Relaxed crystal structures

MnCo (Imma), relaxed in r2SCAN:
{"group": "Imma", "cell": {"a": 2.883, "b": 4.098, "c": 8.394}, "sites": [["Mn", "4e", 0, 0.25, 0.1117], ["Co", "4e", 0, 0.25, 0.6374]]}

Mn2Co3 (R-3m), relaxed in r2SCAN:
{"group": "R-3m", "cell": {"a": 4.098, "c": 12.398}, "sites": [["Mn", "6c", 0, 0, 0.2056], ["Co", "6c", 0, 0, 0.402], ["Co", "3a", 0, 0, 0]]}

Mn2Co3Al (Cmmm), relaxed in r2SCAN:
{"group": "Cmmm", "cell": {"a": 2.883, "b": 12.282, "c": 4.019}, "sites": [["Al", "2a", 0, 0, 0], ["Co", "2c", 0.5, 0, 0.5], ["Mn", "4j", 0, 0.158, 0.5], ["Co", "4i", 0, 0.327, 0]]}

Mn2Co3 (R-3m), relaxed in r2SCAN:
{"group": "R-3m", "cell": {"a": 4.062, "c": 12.543}, "sites": [["Mn", "6c", 0, 0, 0.3948], ["Co", "3a", 0, 0, 0], ["Co", "6c", 0, 0, 0.1915]]}
